Relaxed structures: Fm-3m Rb2O(110) on Pm-3m CsPbF3(110)

1 cell of Rb2O(110) on 1 of CsPbF3(110), with [1-10] along [001]; the film is strained by +1.3% and +1.3% in the plane and −1.1% along its normal. The learned potential PET-MAD placed the film on the substrate, for up to three pairs of terminations. DFT then relaxed up to 6 Å on each side of the interface, with the rest of the substrate held and the rest of the film rigid, and the same atoms of each slab alone.

The interface (6 Cs, 18 F, 8 O, 6 Pb and 16 Rb atoms), relaxed in r2SCAN+rVV10:
54
Lattice="4.8015 0 0 0 6.7903 0 0 0 50.4" pbc="T T F"
F 2.4 2.374 6.706
Pb 2.396 0.246 7.429
Cs 4.8 3.562 7.723
F 0.002 0.367 7.815
F 2.386 5.195 9.138
F 2.399 1.35 9.35
Pb 2.408 3.43 10.821
Cs 0.004 0.016 10.871
F 0.018 3.486 11.027
F 2.401 1.698 12.508
F 2.401 5.093 12.508
F 0 0 14.205
Pb 2.401 0 14.205
Cs 0 3.395 14.205
F 2.401 1.698 15.903
F 2.401 5.093 15.903
Cs 0 0 17.601
F 0 3.395 17.601
Pb 2.401 3.395 17.601
F 2.401 1.698 19.298
F 2.401 5.093 19.298
Cs 4.801 3.173 20.705
F 0.001 6.244 20.945
Pb 2.398 6.551 21.127
F 2.398 4.512 22.086
F 2.381 0.243 23.68
Cs 4.792 5.385 23.896
F 4.77 1.754 24.894
Pb 2.366 2.213 25.015
F 2.352 4.864 26.514
Rb 4.762 0.039 27.032
O 2.364 1.559 27.011
Rb 4.758 3.578 27.179
Rb 2.36 6.365 29.31
Rb 2.358 3.089 29.44
O 4.759 4.862 29.532
O 2.359 1.486 31.774
Rb 4.76 3.184 31.774
Rb 4.76 6.579 31.774
Rb 2.359 3.184 34.119
O 4.76 4.881 34.119
Rb 2.359 6.579 34.119
O 2.359 1.486 36.464
Rb 4.76 3.184 36.464
Rb 4.76 6.579 36.464
Rb 2.359 3.184 38.809
O 4.76 4.881 38.809
Rb 2.359 6.579 38.809
Rb 4.758 3.16 41.154
Rb 4.759 6.599 41.157
O 2.353 1.488 41.343
O 4.748 4.881 43.257
Rb 2.363 3.277 43.623
Rb 2.354 6.503 43.628

The strained slab of Fm-3m Rb2O(110) alone (8 O and 16 Rb atoms), relaxed in r2SCAN+rVV10:
24
Lattice="4.8015 0 0 0 6.7903 0 0 0 30.24" pbc="T T F"
Rb 4.774 3.084 6.842
Rb 4.744 6.648 6.842
O 2.35 1.466 7.167
O 4.761 4.857 9.101
Rb 2.365 3.183 9.273
Rb 2.353 6.525 9.27
O 2.36 1.459 11.603
Rb 4.761 3.156 11.603
Rb 4.761 6.552 11.603
Rb 2.36 3.156 13.948
O 4.761 4.854 13.948
Rb 2.36 6.552 13.948
O 2.36 1.459 16.293
Rb 4.761 3.156 16.293
Rb 4.761 6.552 16.293
Rb 2.36 3.156 18.638
O 4.761 4.854 18.638
Rb 2.36 6.552 18.638
Rb 4.759 3.133 20.983
Rb 4.761 6.572 20.986
O 2.355 1.46 21.172
O 4.75 4.854 23.085
Rb 2.365 3.25 23.452
Rb 2.356 6.475 23.457
